Relaxed point defects in MgSiN2 (Pna21)

Each is one defect in a periodic cell, named by the atoms that it adds and removes. Nearby atoms may have rearranged, and its site needn't be the most stable one. Unless it was free, the lattice is the bulk crystal's, which may come from another functional.

One N vacancy (Mg16N31Si16, charge +3), relaxed in r2SCAN+rVV10:
63
Lattice="-5.2636 -6.4473 4.9766 5.2636 -6.4473 4.9766 -5.2636 6.4473 4.9766" pbc="T T T"
N 0.581 -2.218 2.042
N -2.051 -1 2.045
Si -0.36 -0.824 2.495
N -2.847 -2.603 4.224
N -0.252 -0.605 4.214
N 2.066 -5.452 4.531
N -3.198 -5.442 4.529
N -0.567 -4.247 4.528
N -3.212 1.006 4.53
Si -2.25 -4.043 4.947
Mg 0.444 -2.422 4.903
Mg -2.179 -0.777 4.887
Si -4.894 0.822 4.942
Mg -4.82 4.024 4.929
Si -4.883 -5.64 4.982
Si 0.401 -5.625 4.989
Si 2.996 -4.027 4.981
Si -2.28 2.425 4.982
N -4.989 -5.858 6.699
N 0.265 -5.865 6.693
N -2.384 -3.854 6.707
N 2.873 -3.838 6.716
N -4.997 0.62 6.696
N -2.399 2.599 6.705
N -2.061 -7.456 7.037
N 0.556 -2.225 7.013
N -7.368 -0.993 6.99
N -2.044 -0.981 7.001
N 0.567 -8.693 7.102
Mg -3.085 -5.682 7.427
Mg 2.176 -5.687 7.412
Mg -0.345 -4.072 7.396
Mg -3.069 0.797 7.422
Mg -5.691 2.498 7.404
Si -3.007 -8.871 7.475
Si 2.295 -8.855 7.466
Si -0.391 -7.251 7.469
Mg -5.827 -4.222 7.456
Si -0.322 -0.784 7.468
Si -2.571 -2.456 7.578
Si -5.908 -0.446 7.576
N -2.887 -9.061 9.2
N -0.272 -7.047 9.202
N -8.159 -2.594 9.198
N -2.903 -2.591 9.209
N -5.533 -0.638 9.193
N -0.25 -0.609 9.186
N -0.571 -10.674 9.531
Mg 0.427 -8.914 9.46
N -3.211 -5.437 9.509
N -5.835 -4.199 9.507
N -0.582 -4.215 9.498
Mg -2.211 -7.241 9.853
Si -4.895 -5.634 9.944
Mg -2.16 -0.748 9.936
Si -2.258 -4.069 9.975
Mg -4.837 -2.439 9.976
Mg -7.508 -0.804 9.961
N -5.026 -5.817 11.667
N -2.364 -3.836 11.684
Mg -3.16 -5.589 12.384
Mg -5.763 -4.05 12.355
Si -3.034 -8.882 12.464

One N vacancy (Mg16N31Si16, charge -3), loosely relaxed in r2SCAN+rVV10:
63
Lattice="-5.2636 -6.4473 4.9766 5.2636 -6.4473 4.9766 -5.2636 6.4473 4.9766" pbc="T T T"
N -2.064 -0.972 2.032
N 0.546 -2.214 2.064
Si -0.387 -0.79 2.513
N -2.894 -2.58 4.171
N -0.261 -0.625 4.247
N 2.058 -5.41 4.52
N -0.589 -4.19 4.544
N -3.209 0.951 4.521
N -3.197 -5.402 4.577
Si 0.356 -5.65 4.943
Mg -4.847 -2.355 4.894
Mg 0.462 -2.427 4.946
Mg -4.84 3.997 4.935
Si -4.88 -5.602 5.005
Si -2.285 -3.972 4.99
Si 3.005 -4.009 4.972
Mg -2.21 -0.814 5
Si -4.905 0.764 4.979
Si -2.296 2.361 5.015
N -5.04 -5.792 6.739
N 0.214 -5.79 6.681
N 2.828 -3.862 6.695
N -2.486 -3.726 6.707
N -5.055 0.557 6.671
N -2.437 2.583 6.741
N -2.087 -7.458 6.913
N 0.571 -8.66 6.972
N 0.507 -2.286 7.058
N -1.921 -0.908 7.066
Si -5.203 -1.348 7.299
Si 2.255 -8.844 7.429
Si -0.409 -7.244 7.384
Mg 2.14 -5.651 7.405
Mg -3.085 -5.626 7.378
Mg -0.541 -4.001 7.412
Mg -3.164 0.715 7.409
Mg -5.696 2.362 7.408
Si -3.014 -8.84 7.457
Mg -5.76 -3.914 7.468
Si -3.071 -2.211 7.519
Si -0.281 -0.79 7.5
N -0.313 -7.022 9.083
N -2.869 -9.009 9.196
N -8.199 -2.693 9.216
N -5.45 -0.621 9.184
N -0.178 -0.603 9.236
N -2.738 -2.559 9.26
N -0.576 -10.673 9.472
N -3.194 -5.427 9.497
N -0.551 -4.245 9.506
N -5.874 -4.288 9.616
Mg -7.403 -0.822 9.645
Mg -4.783 -2.443 9.738
Mg -2.151 -0.736 9.88
Si -4.872 -5.65 9.991
Si -2.224 -4.021 9.963
Mg -2.103 -7.248 10.089
N -4.926 -5.814 11.717
N -2.353 -3.833 11.694
N -2.292 -7.422 12.116
Mg -5.726 -4.016 12.314
Mg -3.026 -5.624 12.426
Si -3.053 -8.87 12.46

One N vacancy (Mg16N31Si16, charge -1), loosely relaxed in r2SCAN+rVV10:
63
Lattice="-5.2636 -6.4473 4.9766 5.2636 -6.4473 4.9766 -5.2636 6.4473 4.9766" pbc="T T T"
N 0.565 -2.214 2.056
N -2.035 -0.974 2.079
Si -0.327 -0.759 2.671
N -2.913 -2.61 4.217
N -3.128 -5.431 4.426
N -0.322 -0.747 4.436
N 2.054 -5.444 4.53
N -0.556 -4.218 4.535
N -3.216 0.998 4.528
Si 3.005 -4.017 4.926
Mg -4.848 -2.455 4.918
Mg -4.812 4.058 4.93
Si 0.371 -5.636 4.976
Si -4.844 -5.442 4.964
Si -2.248 -4.031 4.961
Mg 0.45 -2.484 5.006
Mg -2.242 -0.82 4.977
Si -4.9 0.807 4.978
Si -2.265 2.405 4.967
N 0.256 -5.818 6.706
N -2.384 -3.854 6.704
N 2.933 -3.856 6.678
N -5.005 0.61 6.707
N -2.399 2.614 6.686
N 0.584 -8.634 6.966
N -2.075 -7.438 7.007
N -4.69 -2.24 7.034
N -7.31 -1.019 6.987
N 0.585 -2.242 7.09
N -2.053 -0.998 7.074
Mg -3.27 -5.698 7.309
Mg -5.635 -4.192 7.313
Si -0.377 -7.246 7.449
Mg 2.195 -5.658 7.404
Mg -0.472 -4.033 7.434
Mg -3.068 0.8 7.424
Mg -5.709 2.448 7.405
Si -3.023 -8.857 7.462
Si 2.268 -8.838 7.461
Si -2.998 -2.421 7.477
Si -5.631 -0.821 7.459
Si -0.347 -0.789 7.515
N -2.928 -9.039 9.193
N -0.257 -7.065 9.184
N -8.124 -2.612 9.188
N -2.872 -2.606 9.203
N -5.521 -0.613 9.188
N -0.212 -0.541 9.247
N -0.642 -10.595 9.303
N -3.226 -5.454 9.495
N -5.841 -4.266 9.5
N -0.576 -4.225 9.524
Mg -4.823 -2.443 9.835
Mg -2.198 -7.237 9.851
Mg -7.458 -0.778 9.867
Mg -2.141 -0.773 9.922
Si -4.914 -5.697 9.965
Si -2.272 -4.041 9.952
N -4.989 -5.826 11.703
N -2.378 -3.825 11.677
Mg -3.055 -5.657 12.338
Mg -5.701 -3.987 12.27
Si -2.97 -8.881 12.439

One N vacancy (Mg16N31Si16, charge +2, atomic moments summing to 0.4 μB), loosely relaxed in r2SCAN+rVV10:
63
Lattice="-5.2636 -6.4473 4.9766 5.2636 -6.4473 4.9766 -5.2636 6.4473 4.9766" pbc="T T T"
N 0.576 -2.22 2.045
N -2.055 -1.002 2.042
Si -0.366 -0.816 2.493
N -2.855 -2.601 4.226
N -0.254 -0.609 4.216
N -3.202 -5.444 4.528
N 2.063 -5.447 4.533
N -0.571 -4.24 4.532
N -3.209 1.008 4.527
Mg -4.833 -2.45 4.603
Mg 0.443 -2.426 4.904
Mg -2.18 -0.776 4.897
Mg -4.82 4.022 4.927
Si -4.887 -5.643 4.98
Si 0.391 -5.626 4.989
Si -2.256 -4.042 4.957
Si 3 -4.028 4.982
Si -4.891 0.823 4.954
Si -2.272 2.424 4.979
N -4.999 -5.843 6.703
N 0.261 -5.843 6.703
N -2.389 -3.852 6.706
N 2.891 -3.836 6.715
N -4.996 0.619 6.7
N -2.388 2.604 6.705
N -2.059 -7.453 7.026
N 0.563 -2.227 7.011
N -7.349 -1.004 7.001
N -2.058 -0.986 7.006
N 0.566 -8.683 7.089
Mg -3.084 -5.68 7.419
Mg 2.19 -5.668 7.407
Mg -5.756 -4.116 7.429
Mg -0.4 -4.039 7.406
Mg -3.068 0.801 7.417
Mg -5.702 2.469 7.406
Si -3.005 -8.866 7.471
Si 2.283 -8.857 7.469
Si -0.385 -7.246 7.47
Si -2.781 -2.433 7.527
Si -0.344 -0.802 7.468
Si -5.786 -0.61 7.529
N -2.884 -9.058 9.198
N -0.273 -7.044 9.202
N -8.156 -2.598 9.197
N -2.906 -2.597 9.21
N -5.525 -0.633 9.203
N -0.255 -0.614 9.19
N -0.569 -10.673 9.524
N -3.209 -5.44 9.507
N -5.832 -4.205 9.507
N -0.58 -4.215 9.509
Mg -2.207 -7.24 9.868
Si -4.894 -5.637 9.946
Mg -7.486 -0.797 9.932
Mg -2.172 -0.765 9.918
Si -2.261 -4.056 9.969
Mg -4.832 -2.436 9.966
N -5.019 -5.83 11.673
N -2.374 -3.839 11.685
Mg -3.12 -5.622 12.384
Mg -5.74 -4.043 12.364
Si -3.025 -8.88 12.456

One N vacancy (Mg16N31Si16, charge -2, atomic moments summing to 0.3 μB), loosely relaxed in r2SCAN+rVV10:
63
Lattice="-5.2636 -6.4473 4.9766 5.2636 -6.4473 4.9766 -5.2636 6.4473 4.9766" pbc="T T T"
N 0.549 -2.106 2.037
N -2.129 -1.05 2.098
Si -0.429 -0.638 2.615
N -2.943 -2.643 4.234
N -3.139 -5.451 4.447
N -0.335 -0.733 4.4
N 2.054 -5.445 4.531
N -0.555 -4.227 4.513
N -3.213 1.003 4.52
Si 3.011 -4.018 4.924
Mg -2.253 -0.833 4.943
Mg -4.808 4.078 4.925
Si 0.375 -5.636 4.978
Si -4.892 -5.485 5.012
Si -2.25 -4.051 4.969
Mg -4.859 -2.497 4.954
Mg 0.432 -2.469 4.977
Si -4.888 0.804 4.985
Si -2.275 2.415 4.968
N 0.275 -5.824 6.712
N -2.303 -3.824 6.704
N 2.946 -3.835 6.67
N -4.999 0.618 6.714
N -2.457 2.634 6.687
N 0.547 -8.667 6.966
N -2.065 -7.417 7.023
N -7.297 -1.012 6.994
N -2.056 -0.995 7.047
N -4.68 -2.237 7.054
N 0.601 -2.239 7.055
Mg -5.617 -4.324 7.32
Mg 2.25 -5.665 7.381
Mg -3.217 -5.629 7.352
Mg -0.422 -4.025 7.445
Mg -3.064 0.796 7.429
Mg -5.696 2.488 7.39
Si 2.216 -8.891 7.48
Si -3.049 -8.815 7.462
Si -0.367 -7.254 7.457
Si -2.982 -2.426 7.478
Si -5.621 -0.821 7.468
Si -0.347 -0.794 7.476
N -2.94 -9.035 9.188
N -0.239 -7.078 9.196
N -8.131 -2.603 9.181
N -2.848 -2.605 9.21
N -5.521 -0.614 9.198
N -0.208 -0.568 9.191
N -0.648 -10.606 9.281
N -3.182 -5.466 9.545
N -5.848 -4.238 9.545
N -0.557 -4.218 9.539
Mg -4.809 -2.446 9.819
Mg -2.186 -7.244 9.868
Si -4.907 -5.69 9.921
Mg -7.46 -0.776 9.884
Si -2.258 -4.045 9.972
Mg -2.104 -0.758 9.965
N -4.991 -5.831 11.671
N -2.378 -3.848 11.693
Mg -5.737 -4.006 12.242
Mg -3.07 -5.668 12.35
Si -2.96 -8.875 12.428

One N vacancy (Mg16N31Si16, charge -4, atomic moments summing to 0.4 μB), loosely relaxed in r2SCAN+rVV10:
63
Lattice="-5.2636 -6.4473 4.9766 5.2636 -6.4473 4.9766 -5.2636 6.4473 4.9766" pbc="T T T"
N -2.059 -0.986 2
N 0.553 -2.212 2.064
Si -0.391 -0.791 2.501
N -2.862 -2.604 4.155
N -0.283 -0.625 4.238
N 2.062 -5.411 4.525
N -0.554 -4.188 4.511
N -3.2 0.948 4.527
N -3.211 -5.387 4.568
Mg 0.458 -2.419 4.945
Mg -4.852 4 4.94
Si -4.887 -5.601 5.002
Si 0.362 -5.634 4.966
Si -2.242 -3.992 4.995
Si 3.005 -4.005 4.973
Mg -4.799 -2.373 4.999
Mg -2.231 -0.845 5.036
Si -4.898 0.764 4.977
Si -2.288 2.363 5.013
N -5.041 -5.808 6.728
N 0.27 -5.79 6.705
N -2.307 -3.8 6.697
N 2.839 -3.836 6.696
N -5.068 0.587 6.668
N -2.437 2.581 6.743
N -2.078 -7.45 6.917
N 0.576 -8.66 6.957
N 0.51 -2.279 7.047
N -1.948 -0.939 7.082
Si -5.268 -1.265 7.349
Si 2.259 -8.851 7.422
Si -0.393 -7.242 7.388
Mg -3.079 -5.599 7.377
Mg 2.195 -5.65 7.404
Mg -0.472 -4.012 7.441
Mg -5.686 -3.845 7.418
Si -3.191 -2.318 7.435
Mg -3.173 0.687 7.414
Mg -5.7 2.373 7.4
Si -3.005 -8.832 7.459
Si -0.311 -0.799 7.491
N -0.285 -7.038 9.093
N -2.87 -9 9.2
N -8.214 -2.696 9.225
N -2.769 -2.597 9.234
N -5.495 -0.58 9.231
N -0.181 -0.606 9.228
N -0.589 -10.679 9.462
N -3.195 -5.458 9.508
N -0.551 -4.248 9.512
N -5.873 -4.275 9.595
Mg -7.439 -0.801 9.625
Mg -4.791 -2.42 9.714
Mg -2.174 -0.771 9.81
Si -4.887 -5.649 9.979
Si -2.239 -4.033 9.95
Mg -2.06 -7.268 10.148
N -4.977 -5.805 11.704
N -2.357 -3.838 11.682
N -2.369 -7.366 12.177
Mg -5.734 -3.999 12.328
Mg -3.091 -5.587 12.43
Si -3.061 -8.852 12.473

One Si vacancy (Mg16N32Si15, charge -4), loosely relaxed in r2SCAN+rVV10:
63
Lattice="-5.2636 -6.4473 4.9766 5.2636 -6.4473 4.9766 -5.2636 6.4473 4.9766" pbc="T T T"
N 0.54 -2.243 2.056
N -2.086 -1.044 2.066
Si -0.384 -0.787 2.549
N -2.854 -2.637 4.204
N -0.329 -0.677 4.308
N 2.076 -5.426 4.542
N -0.46 -4.18 4.533
N -3.214 1 4.513
N -2.884 -5.506 4.644
Mg -4.779 -2.448 4.896
Mg 0.418 -2.414 4.933
Mg -2.223 -0.81 4.917
Mg -4.831 4.066 4.945
Si 0.4 -5.629 4.977
Si -2.175 -4.059 4.975
Si 2.997 -3.944 4.958
Si -4.894 0.813 4.976
Si -2.252 2.41 4.973
N 0.264 -5.846 6.71
N -2.306 -3.775 6.71
N 2.807 -3.829 6.704
N -5 0.615 6.707
N -2.401 2.596 6.71
Mg -3.185 -5.659 6.928
N 0.586 -2.233 6.945
N 0.567 -8.69 7.015
N -2.043 -7.495 7.001
N -5.103 -5.823 6.961
N -4.675 -2.206 7.011
N -7.32 -1.003 7.033
N -2.106 -0.98 6.968
Mg -5.714 -4.033 7.1
Mg 2.245 -5.665 7.378
Mg -0.418 -4.003 7.427
Mg -3.062 0.784 7.443
Mg -5.736 2.421 7.413
Si -3.039 -8.862 7.474
Si 2.253 -8.896 7.459
Si -0.375 -7.278 7.462
Si -2.985 -2.395 7.479
Si -5.628 -0.815 7.469
Si -0.387 -0.834 7.476
N -0.271 -0.789 9.102
N -3.002 -8.991 9.19
N -0.248 -7.057 9.193
N -8.168 -2.628 9.194
N -2.885 -2.602 9.212
N -5.462 -0.632 9.192
N -0.673 -10.404 9.526
N -3.215 -5.452 9.46
N -5.856 -4.212 9.49
N -0.575 -4.233 9.53
Mg -2.218 -7.217 9.87
Si -4.909 -5.647 9.899
Si -2.292 -4.066 9.94
Mg -4.803 -2.467 9.882
Mg -7.424 -0.839 9.867
Mg -2.005 -0.686 9.935
N -5.025 -5.83 11.654
N -2.411 -3.892 11.686
Si -3.033 -8.86 12.437
Mg -5.724 -4.073 12.521
Mg -3.205 -5.687 12.624

One Si vacancy (Mg16N32Si15, charge -3, atomic moments summing to 0.7 μB), loosely relaxed in r2SCAN+rVV10:
63
Lattice="-5.2636 -6.4473 4.9766 5.2636 -6.4473 4.9766 -5.2636 6.4473 4.9766" pbc="T T T"
N 0.554 -2.253 2.035
N -2.093 -1.041 2.036
Si -0.413 -0.866 2.509
N -2.841 -2.619 4.198
N -0.3 -0.622 4.24
N 2.071 -5.426 4.543
N -0.464 -4.167 4.535
N -3.212 0.997 4.512
N -2.899 -5.499 4.662
Mg -4.77 -2.444 4.907
Mg 0.424 -2.394 4.931
Mg -2.207 -0.794 4.921
Mg -4.83 4.035 4.924
Si 0.392 -5.624 4.974
Si -2.176 -4.047 4.975
Si 2.991 -3.96 4.973
Si -4.895 0.809 4.973
Si -2.249 2.405 4.965
N 0.246 -5.85 6.705
N -2.31 -3.766 6.709
N 2.789 -3.838 6.715
N -4.999 0.618 6.705
N -2.378 2.594 6.704
N -5.096 -5.829 6.949
Mg -3.115 -5.654 6.931
N 0.563 -8.7 7.019
N -2.048 -7.496 6.999
N -4.669 -2.197 7.012
N 0.578 -2.209 6.959
N -7.32 -1.002 7.032
N -2.089 -0.97 6.978
Mg -5.736 -3.983 7.133
Mg 2.204 -5.669 7.378
Mg -0.416 -3.999 7.415
Mg -3.066 0.791 7.437
Mg -5.735 2.412 7.414
Si -3.02 -8.873 7.472
Si 2.249 -8.902 7.453
Si -0.379 -7.282 7.464
Si -2.983 -2.385 7.478
Si -5.627 -0.809 7.468
Si -0.385 -0.819 7.522
N -2.99 -9.003 9.189
N -0.246 -7.063 9.193
N -8.162 -2.629 9.193
N -2.899 -2.608 9.207
N -0.288 -0.781 9.165
N -5.466 -0.627 9.191
N -3.225 -5.451 9.444
N -5.851 -4.227 9.453
N -0.579 -4.241 9.517
N -0.655 -10.437 9.591
Mg -2.209 -7.221 9.868
Si -4.896 -5.628 9.937
Si -2.289 -4.064 9.932
Mg -4.816 -2.466 9.883
Mg -7.422 -0.839 9.86
Mg -2.081 -0.732 9.892
N -5.024 -5.828 11.677
N -2.409 -3.896 11.679
Si -3.037 -8.855 12.44
Mg -3.179 -5.681 12.62
Mg -5.719 -4.078 12.561

One interstitial N atom (Mg16N33Si16, charge +1), loosely relaxed in r2SCAN+rVV10:
65
Lattice="-5.2636 -6.4473 4.9766 5.2636 -6.4473 4.9766 -5.2636 6.4473 4.9766" pbc="T T T"
N 0.553 -2.228 2.049
N -2.075 -1.009 2.065
Si -0.463 -0.999 2.661
N -2.922 -2.621 4.223
N -3.16 -5.446 4.373
N -0.31 -0.729 4.357
N 2.051 -5.47 4.544
N -0.569 -4.237 4.522
N -3.215 0.987 4.523
Si -2.252 -4.038 4.949
Si 2.993 -4.049 4.932
Mg -4.857 -2.483 4.922
Mg -4.81 3.999 4.913
Si 0.362 -5.65 4.981
Mg 0.45 -2.5 4.988
Mg -2.259 -0.82 4.967
Si -4.902 0.789 4.973
Si -2.299 2.399 4.997
N -4.828 -5.202 6.231
N 0.24 -5.831 6.711
N -2.348 -3.855 6.691
N 2.946 -3.861 6.679
N -5.012 0.614 6.701
N -2.457 2.601 6.707
N 0.568 -8.656 6.995
N -2.085 -7.447 7.016
N 0.588 -2.26 7.038
N -4.675 -2.201 7.027
N -7.302 -1.039 7.008
N -2.062 -1.02 7.036
N -5.1 -5.825 7.295
Mg 2.179 -5.654 7.399
Mg -0.426 -4.023 7.418
Si -0.374 -0.857 7.441
Mg -3.083 0.775 7.428
Mg -5.702 2.402 7.407
Si -3.022 -8.866 7.481
Si 2.228 -8.878 7.478
Si -0.377 -7.261 7.464
Mg -2.918 -5.619 7.536
Si -2.997 -2.432 7.46
Si -5.625 -0.803 7.466
Mg -5.732 -3.849 7.584
N -2.922 -9.062 9.2
N -0.263 -7.088 9.192
N -8.136 -2.626 9.18
N -2.886 -2.631 9.189
N -5.525 -0.622 9.195
N -0.254 -0.649 9.177
N -0.642 -10.663 9.27
Si 0.394 -12.021 9.532
N -0.581 -4.242 9.506
N -3.201 -5.484 9.587
N -5.841 -4.225 9.638
Mg -2.175 -7.291 9.905
Mg -4.795 -2.4 9.907
Mg -7.459 -0.797 9.863
Mg -2.181 -0.809 9.893
Si -4.913 -5.689 9.981
Si -2.256 -4.033 9.973
N -4.999 -5.863 11.715
N -2.366 -3.822 11.686
Mg -3.019 -5.681 12.24
Mg -5.743 -3.99 12.176
Si -2.986 -8.888 12.429

One interstitial N atom (Mg16N33Si16, charge +3), loosely relaxed in r2SCAN+rVV10:
65
Lattice="-5.2636 -6.4473 4.9766 5.2636 -6.4473 4.9766 -5.2636 6.4473 4.9766" pbc="T T T"
N 0.57 -2.216 2.006
N -2.072 -0.997 2.012
Si -0.485 -1.039 2.6
N -2.889 -2.606 4.204
N -0.28 -0.612 4.215
N 2.031 -5.48 4.531
N -3.201 -5.448 4.45
N -0.58 -4.226 4.543
N -3.242 0.975 4.511
Si -4.877 -5.619 4.615
Si -2.265 -4.035 4.929
Mg -4.83 -2.44 4.901
Mg 0.449 -2.445 4.921
Mg -2.24 -0.791 4.94
Si -4.928 0.787 4.944
Mg -4.842 3.972 4.875
Si 0.346 -5.663 4.978
Si 2.953 -4.07 4.966
Si -2.323 2.379 4.992
N -4.9 -5.871 6.605
N 0.184 -5.847 6.713
N -2.4 -3.866 6.671
N 2.836 -3.861 6.691
N -5.047 0.626 6.673
N -2.441 2.575 6.708
N 0.582 -8.705 7.013
N -2.045 -7.509 6.98
N -4.688 -2.178 6.983
N 0.568 -2.202 6.979
N -7.322 -1.037 7.034
N -2.073 -1.033 7.01
N -4.421 -5.052 7.305
Mg -0.355 -3.96 7.332
Mg 2.138 -5.669 7.4
Si -0.398 -0.833 7.429
Mg -3.118 0.761 7.399
Mg -5.693 2.392 7.419
Si -2.996 -8.879 7.464
Si 2.246 -8.888 7.463
Si -0.355 -7.324 7.451
Si -3.033 -2.417 7.465
Si -5.642 -0.781 7.459
Mg -5.93 -3.632 7.611
Mg -2.377 -5.647 7.698
N -2.909 -9.086 9.181
N -0.309 -7.087 9.172
N -8.169 -2.643 9.174
N -2.921 -2.637 9.181
N -0.276 -0.655 9.171
N -5.537 -0.626 9.184
N -0.621 -4.26 9.413
N -0.602 -10.696 9.492
N -3.199 -5.49 9.596
N -5.867 -4.226 9.568
Mg -4.818 -2.413 9.928
Mg -7.468 -0.821 9.865
Mg -2.22 -0.811 9.851
Mg -2.19 -7.338 9.956
Si -4.912 -5.636 9.975
Si -2.26 -4.015 9.97
N -5.028 -5.838 11.697
N -2.339 -3.828 11.682
Mg -3.041 -5.672 12.273
Mg -5.761 -4.009 12.302
Si -3.046 -8.86 12.434

One interstitial N atom (Mg16N33Si16, charge -1), loosely relaxed in r2SCAN+rVV10:
65
Lattice="-5.2636 -6.4473 4.9766 5.2636 -6.4473 4.9766 -5.2636 6.4473 4.9766" pbc="T T T"
N 0.6 -2.191 1.999
N -2.025 -1.002 1.972
Si -0.352 -0.798 2.454
N -2.8 -2.607 4.144
N -0.25 -0.613 4.186
N -0.49 -4.154 4.449
N 2.063 -5.452 4.519
N -3.207 -5.374 4.549
N -3.191 0.983 4.522
Mg -4.777 -2.504 4.715
Si 3.013 -4.027 4.935
Mg 0.462 -2.4 4.922
Mg -2.179 -0.811 4.921
Mg -4.811 4.015 4.897
Si -4.897 -5.591 4.958
Si 0.373 -5.564 5.005
Si -2.159 -4.01 4.951
Si -4.873 0.773 4.986
Si -2.262 2.408 4.97
N -4.299 -2.737 6.619
N -5.014 -5.814 6.683
N 0.351 -5.817 6.73
N -2.038 -3.908 6.671
N 2.919 -3.803 6.67
N -5.008 0.614 6.712
N -2.416 2.608 6.693
N 0.598 -8.659 6.973
N -2.043 -7.428 7.03
N 0.61 -2.214 7.014
N -2.005 -1.012 7.009
Mg -3.05 -5.577 7.34
Si 2.3 -8.854 7.407
Si -0.337 -7.236 7.438
Mg 2.271 -5.657 7.377
Mg -5.688 -4.002 7.436
Si -2.804 -2.542 7.386
Mg -3.079 0.752 7.403
Mg -5.669 2.466 7.353
Si -2.994 -8.842 7.458
Mg -0.25 -4.037 7.471
Si -0.326 -0.804 7.455
Si -5.816 -0.632 7.595
N -5.078 -2.1 7.691
N -2.791 -2.631 9.136
N -2.885 -9.038 9.181
N -0.239 -7.083 9.182
N -8.137 -2.61 9.175
N -0.196 -0.606 9.181
N -5.72 -0.42 9.314
N -0.61 -10.701 9.372
N -3.201 -5.435 9.45
N -0.528 -4.25 9.528
N -5.845 -4.254 9.551
Mg -4.835 -2.35 9.699
Mg -2.156 -0.796 9.824
Mg -2.179 -7.216 9.873
Si -4.88 -5.643 9.93
Si -2.232 -4.049 9.921
Mg -7.563 -0.767 9.944
N -2.352 -3.84 11.641
N -4.994 -5.833 11.655
N -2.181 -7.312 11.983
Mg -5.724 -4.008 12.245
Si -2.964 -8.815 12.422
Mg -3.127 -5.571 12.409

One interstitial N atom (Mg16N33Si16, charge -3), loosely relaxed in r2SCAN+rVV10:
65
Lattice="-5.2636 -6.4473 4.9766 5.2636 -6.4473 4.9766 -5.2636 6.4473 4.9766" pbc="T T T"
N 0.573 -2.22 2.041
N -2.049 -0.961 1.974
Si -0.372 -0.815 2.486
N -2.875 -2.601 4.107
N -0.273 -0.641 4.233
N -3.124 -5.426 4.514
N 2.064 -5.434 4.464
N -0.542 -4.148 4.541
N -3.257 1.025 4.518
Si 0.375 -5.611 4.92
Si 3.035 -4.065 4.948
Si -2.245 -3.971 4.94
Mg -4.762 3.953 4.902
Si -4.807 -5.623 4.987
Mg -4.783 -2.376 4.975
Mg 0.483 -2.409 4.962
Si -4.959 0.79 5.012
Si -2.283 2.358 5.037
Mg -2.3 -0.816 5.103
N -3.981 -1.078 6.306
N -2.418 -3.742 6.637
N -4.96 -5.861 6.711
N 0.193 -5.802 6.651
N 2.874 -3.96 6.684
N -5.383 0.807 6.7
N -2.429 2.565 6.754
N 0.546 -8.642 6.922
N -7.245 -1.112 6.947
N -2.094 -7.465 6.962
N 0.687 -2.265 7.041
N -1.799 -0.957 7.181
Si -5.467 -0.95 7.345
Mg -3.227 0.659 7.298
Si 2.233 -8.819 7.376
Si -0.407 -7.251 7.399
Mg 2.085 -5.708 7.416
Mg -3.046 -5.586 7.364
Mg -0.497 -3.946 7.353
Si -3.171 -2.297 7.395
Mg -5.782 2.558 7.446
Si -3.01 -8.875 7.469
Si -0.175 -0.818 7.534
Mg -5.852 -4.291 7.594
N -4.95 -2.659 7.637
N -0.31 -7.041 9.1
N -5.494 -0.549 9.128
N -2.862 -9.054 9.199
N -8.059 -2.649 9.195
N -2.817 -2.544 9.171
N -0.061 -0.642 9.261
N -0.577 -4.21 9.406
N -0.529 -10.686 9.472
N -3.191 -5.43 9.456
N -5.878 -4.372 9.722
Mg -4.836 -2.474 9.682
Mg -2.093 -0.76 9.729
Mg -7.397 -0.799 9.828
Mg -2.165 -7.228 9.881
Si -2.246 -3.974 9.889
Si -4.84 -5.705 10.018
N -2.396 -3.774 11.61
N -4.754 -5.883 11.738
Mg -2.785 -5.669 12.329
Mg -5.664 -4.073 12.281
Si -2.897 -8.935 12.426

One interstitial N atom (Mg16N33Si16, charge +2, atomic moments summing to 0.7 μB), loosely relaxed in r2SCAN+rVV10:
65
Lattice="-5.2636 -6.4473 4.9766 5.2636 -6.4473 4.9766 -5.2636 6.4473 4.9766" pbc="T T T"
N 0.572 -2.263 2.025
N -2.062 -1.006 2.017
Si -0.446 -1.019 2.555
N -2.881 -2.607 4.212
N -0.257 -0.617 4.191
N 2.044 -5.471 4.529
N -3.219 -5.449 4.467
N -0.576 -4.235 4.535
N -3.219 0.979 4.523
Si -4.899 -5.633 4.681
Si -2.26 -4.04 4.947
Mg 0.448 -2.452 4.916
Mg -4.821 -2.445 4.903
Mg -2.212 -0.793 4.929
Mg -4.831 3.974 4.889
Si 0.357 -5.657 4.978
Si 2.977 -4.063 4.963
Si -4.912 0.795 4.953
Si -2.301 2.388 5
N -5.033 -5.986 6.541
N 0.216 -5.844 6.71
N -2.367 -3.857 6.679
N 2.849 -3.859 6.69
N -5.036 0.638 6.683
N -2.417 2.579 6.713
N 0.582 -8.689 7.024
N -2.056 -7.489 6.994
N -4.68 -2.162 6.989
N 0.561 -2.212 6.984
N -7.317 -1.043 7.036
N -2.072 -1.026 7.008
N -4.619 -5.09 7.236
Mg 2.16 -5.669 7.404
Mg -0.386 -3.983 7.358
Si -0.396 -0.826 7.422
Mg -3.102 0.767 7.398
Mg -5.708 2.396 7.422
Si -2.996 -8.885 7.473
Si 2.252 -8.884 7.469
Si -0.36 -7.297 7.46
Si -3.021 -2.426 7.456
Si -5.631 -0.772 7.46
Mg -2.595 -5.64 7.636
Mg -5.926 -3.595 7.617
N -2.899 -9.076 9.193
N -0.284 -7.083 9.182
N -8.156 -2.637 9.174
N -2.911 -2.634 9.179
N -0.274 -0.663 9.154
N -5.525 -0.628 9.189
N -0.592 -10.691 9.467
N -0.595 -4.246 9.451
N -3.172 -5.488 9.609
N -5.849 -4.215 9.573
Mg -2.212 -0.812 9.85
Mg -2.175 -7.313 9.949
Mg -4.799 -2.408 9.941
Mg -7.461 -0.809 9.862
Si -4.89 -5.641 9.957
Si -2.252 -4.024 9.971
N -5.029 -5.84 11.676
N -2.355 -3.831 11.687
Mg -3.056 -5.674 12.273
Mg -5.739 -4.014 12.309
Si -3.051 -8.865 12.43
